Relaxed structures from a DFT study of the reaction Al(CH3)3(g) + H* → Al(CH3)2* + CH4(g) (exchange with a surface group; the molecule's C atom bonds to the surface group's H atom, and the rest of the molecule stays on the surface) at a surface P atom on H-covered In0.5Ga0.5P(001)-2×2

They can include metastable forms and reference structures, such as a clean host or a free molecule. Learned potentials proposed many of the starting structures, and made any amorphous part.

A slab (AlC3Ga12H25In12P32), relaxed in r2SCAN+rVV10 with the first 28 atoms held:
85
Lattice="11.3226 0 0 0 11.3226 0 0 0 27.5" pbc="T T F"
H 0.646 0.646 6
H 6.308 0.646 6
H 2.184 2.184 6
H 7.846 2.184 6
H 5.015 5.015 6
H 10.676 5.015 6
H 0.646 6.308 6
H 6.308 6.308 6
H 2.184 7.846 6
H 7.846 7.846 6
H 5.015 10.676 6
H 10.676 10.676 6
P 1.415 1.415 6.929
P 7.077 1.415 6.929
P 4.246 4.246 6.929
P 9.907 4.246 6.929
P 1.415 7.077 6.929
P 7.077 7.077 6.929
P 4.246 9.907 6.929
P 9.907 9.907 6.929
Ga 2.831 0 8.344
In 8.492 0 8.344
Ga 0 2.831 8.344
Ga 5.661 2.831 8.344
In 2.831 5.661 8.344
Ga 8.492 5.661 8.344
In 0 8.492 8.344
In 5.661 8.492 8.344
P 4.235 1.455 9.659
P 1.405 4.13 9.733
P 7.234 4.105 9.651
P 9.933 1.562 9.811
P 9.793 7.076 9.763
P 4.152 7.182 9.825
P 1.476 10.019 9.768
P 7.12 9.902 9.852
Ga 0.03 0.093 11.007
Ga 2.852 2.803 11.004
In 5.746 5.638 10.991
Ga 8.583 8.596 11.089
In 11.32 5.633 11.25
In 5.692 0.089 11.326
Ga 8.548 2.891 11.286
In 2.839 8.63 11.437
P 1.504 1.389 12.291
P 4.225 4.159 12.33
P 7.156 7.233 12.336
P 9.984 10.009 12.318
P 7.18 1.571 12.825
P 9.838 4.252 12.783
P 1.453 7.014 12.878
P 4.369 9.942 12.986
Ga 5.459 2.963 13.934
Ga 3.084 5.545 13.854
Ga 5.852 8.345 13.914
Ga 8.76 11.305 13.878
In 0.092 2.651 13.981
In 8.484 5.986 14.086
In 11.146 8.591 14.15
In 2.84 0.295 14.171
P 7.719 9.386 15.034
P 2.243 3.682 15.144
P 6.333 4.927 15.075
P 4.824 6.555 15.114
P 0.662 10.744 15.316
P 10.32 0.888 15.445
P 3.861 2.181 15.522
P 9.228 7.852 15.661
H 2.174 8.298 15.871
H 1.513 6.709 16.292
H 7.294 9.846 16.302
H 1.965 4.12 16.46
H 6.447 4.621 16.451
C 2.067 7.569 16.686
H 0.896 10.441 16.675
H 4.818 9.543 17.133
Al 3.891 7.131 17.381
H 1.438 8.032 17.454
H 3.983 4.558 17.848
C 4.934 8.737 17.869
H 6.005 8.531 17.963
C 4.118 5.476 18.43
H 4.611 9.149 18.831
H 5.112 5.415 18.887
H 3.394 5.43 19.251

A slab (AlC3Ga12H25In12P32), relaxed in r2SCAN+rVV10 with the first 28 atoms held:
85
Lattice="11.3226 0 0 0 11.3226 0 0 0 27.5" pbc="T T F"
H 0.646 0.646 6
H 6.308 0.646 6
H 2.184 2.184 6
H 7.846 2.184 6
H 5.015 5.015 6
H 10.676 5.015 6
H 0.646 6.308 6
H 6.308 6.308 6
H 2.184 7.846 6
H 7.846 7.846 6
H 5.015 10.676 6
H 10.676 10.676 6
P 1.415 1.415 6.929
P 7.077 1.415 6.929
P 4.246 4.246 6.929
P 9.907 4.246 6.929
P 1.415 7.077 6.929
P 7.077 7.077 6.929
P 4.246 9.907 6.929
P 9.907 9.907 6.929
Ga 2.831 0 8.344
In 8.492 0 8.344
Ga 0 2.831 8.344
Ga 5.661 2.831 8.344
In 2.831 5.661 8.344
Ga 8.492 5.661 8.344
In 0 8.492 8.344
In 5.661 8.492 8.344
P 4.233 1.461 9.659
P 1.406 4.129 9.738
P 7.233 4.104 9.651
P 9.935 1.563 9.811
P 9.8 7.072 9.765
P 4.15 7.181 9.825
P 7.119 9.902 9.848
P 1.476 10.016 9.767
Ga 0.041 0.103 11.005
Ga 2.848 2.799 11.017
In 5.741 5.634 10.99
Ga 8.58 8.592 11.079
In 5.688 0.09 11.316
Ga 8.548 2.89 11.287
In 0 5.628 11.26
In 2.844 8.634 11.438
P 1.526 1.365 12.308
P 4.219 4.166 12.34
P 7.161 7.225 12.328
P 9.965 10.029 12.299
P 7.172 1.573 12.821
P 9.842 4.241 12.789
P 1.458 7.019 12.895
P 4.378 9.945 12.975
Ga 5.453 2.961 13.938
Ga 3.077 5.541 13.877
Ga 5.849 8.337 13.897
Ga 8.743 11.307 13.878
In 0.096 2.628 13.978
In 8.482 5.978 14.083
In 11.123 8.615 14.098
In 2.861 0.265 14.222
P 7.715 9.376 15.026
P 2.232 3.672 15.149
P 6.333 4.925 15.075
P 4.827 6.559 15.122
P 0.656 10.737 15.319
P 10.307 0.874 15.446
P 3.863 2.186 15.536
P 9.238 7.851 15.639
H 2.982 9.099 15.924
H 7.297 9.829 16.3
H 4.533 9.86 16.327
H 1.941 4.108 16.462
H 6.466 4.628 16.452
C 3.718 9.246 16.726
H 0.871 10.412 16.675
Al 4.315 7.465 17.414
H 1.939 6.414 17.473
H 3.229 9.829 17.514
H 6.907 7.692 17.694
H 3.118 5.277 18.138
C 2.844 6.335 18.086
C 6.065 7.381 18.321
H 6.298 6.375 18.684
H 2.557 6.629 19.102
H 6.076 8.037 19.199

A slab (AlC3Ga12H25In12P32), relaxed in r2SCAN+rVV10 with the first 28 atoms held:
85
Lattice="11.3226 0 0 0 11.3226 0 0 0 27.5" pbc="T T F"
H 0.646 0.646 6
H 6.308 0.646 6
H 2.184 2.184 6
H 7.846 2.184 6
H 5.015 5.015 6
H 10.676 5.015 6
H 0.646 6.308 6
H 6.308 6.308 6
H 2.184 7.846 6
H 7.846 7.846 6
H 5.015 10.676 6
H 10.676 10.676 6
P 1.415 1.415 6.929
P 7.077 1.415 6.929
P 4.246 4.246 6.929
P 9.907 4.246 6.929
P 1.415 7.077 6.929
P 7.077 7.077 6.929
P 4.246 9.907 6.929
P 9.907 9.907 6.929
Ga 2.831 0 8.344
In 8.492 0 8.344
Ga 0 2.831 8.344
Ga 5.661 2.831 8.344
In 2.831 5.661 8.344
Ga 8.492 5.661 8.344
In 0 8.492 8.344
In 5.661 8.492 8.344
P 4.235 1.459 9.668
P 1.407 4.129 9.734
P 7.234 4.105 9.653
P 9.933 1.564 9.802
P 9.798 7.071 9.772
P 4.154 7.179 9.817
P 7.118 9.902 9.849
P 1.477 10.018 9.768
Ga 0.034 0.105 10.993
Ga 2.856 2.813 11.019
In 5.736 5.631 10.993
Ga 8.571 8.588 11.087
In 5.695 0.084 11.331
Ga 8.553 2.885 11.283
In 0.007 5.625 11.262
In 2.846 8.624 11.429
P 1.496 1.397 12.294
P 7.137 7.232 12.336
P 9.962 10.035 12.292
P 4.214 4.177 12.353
P 7.184 1.579 12.826
P 9.856 4.223 12.788
P 1.486 6.997 12.885
P 4.378 9.921 12.981
Ga 5.465 2.975 13.937
Ga 3.132 5.57 13.934
Ga 5.791 8.27 13.94
Ga 8.76 11.317 13.883
In 0.111 2.638 14.027
In 8.424 5.903 14.047
In 11.191 8.625 14.04
In 2.862 0.29 14.139
P 7.67 9.399 15.007
P 6.289 4.944 15.101
P 2.268 3.665 15.171
P 4.791 6.582 15.292
P 0.701 10.713 15.301
P 10.342 0.842 15.47
P 3.881 2.151 15.509
P 9.224 7.867 15.455
H 0.243 5.851 16.087
H 7.348 9.812 16.323
H 6.524 4.588 16.448
H 1.99 4.062 16.497
H 1.127 7.287 16.62
H 0.93 10.357 16.649
C 0.425 6.51 16.947
H 8.77 4.947 17.548
H 0.96 5.907 17.69
Al 10.044 7.202 17.736
C 8.766 5.787 18.252
H 7.737 6.155 18.32
H 10.625 9.686 18.284
C 10.104 8.866 18.787
H 9.102 9.232 19.032
H 9.012 5.365 19.234
H 10.618 8.707 19.742

A slab (AlC2Ga12H21In12P32), relaxed in r2SCAN+rVV10 with the first 28 atoms held:
80
Lattice="11.3226 0 0 0 11.3226 0 0 0 27.5" pbc="T T F"
H 0.646 0.646 6
H 6.308 0.646 6
H 2.184 2.184 6
H 7.846 2.184 6
H 5.015 5.015 6
H 10.676 5.015 6
H 0.646 6.308 6
H 6.308 6.308 6
H 2.184 7.846 6
H 7.846 7.846 6
H 5.015 10.676 6
H 10.676 10.676 6
P 1.415 1.415 6.929
P 7.077 1.415 6.929
P 4.246 4.246 6.929
P 9.907 4.246 6.929
P 1.415 7.077 6.929
P 7.077 7.077 6.929
P 4.246 9.907 6.929
P 9.907 9.907 6.929
Ga 2.831 0 8.344
In 8.492 0 8.344
Ga 0 2.831 8.344
Ga 5.661 2.831 8.344
In 2.831 5.661 8.344
Ga 8.492 5.661 8.344
In 0 8.492 8.344
In 5.661 8.492 8.344
P 4.235 1.459 9.661
P 1.405 4.133 9.737
P 7.235 4.103 9.654
P 9.932 1.564 9.807
P 9.799 7.074 9.764
P 4.151 7.181 9.822
P 1.478 10.016 9.766
P 7.114 9.907 9.853
Ga 0.032 0.098 10.991
Ga 2.858 2.811 11.011
In 5.738 5.634 10.993
Ga 8.579 8.593 11.077
In 5.704 0.112 11.333
Ga 8.553 2.888 11.296
In 11.309 5.622 11.263
In 2.844 8.629 11.431
P 1.5 1.391 12.283
P 4.245 4.144 12.346
P 7.18 7.207 12.322
P 9.969 10.023 12.297
P 7.181 1.588 12.844
P 9.823 4.256 12.797
P 1.46 7.014 12.886
P 4.37 9.945 12.977
Ga 3.062 5.51 13.836
Ga 5.885 8.363 13.849
Ga 8.755 11.317 13.868
In 0.07 2.636 13.969
Ga 5.542 3.087 14.016
In 8.332 5.87 14.143
In 11.093 8.576 14.09
In 2.85 0.314 14.153
P 4.91 6.473 15.011
P 7.73 9.373 15.018
P 2.232 3.661 15.14
P 0.678 10.705 15.284
P 10.336 0.853 15.445
P 6.383 4.838 15.419
P 3.864 2.183 15.512
P 9.215 7.815 15.618
H 7.295 9.837 16.284
H 1.929 4.11 16.448
H 2.1 8.188 16.461
H 0.908 10.399 16.645
Al 4.345 7.244 17.138
C 2.449 7.637 17.342
H 1.853 6.719 17.374
H 6.755 7.333 17.995
H 2.198 8.224 18.227
C 5.772 7.563 18.411
H 5.773 8.609 18.732
H 5.647 6.961 19.315
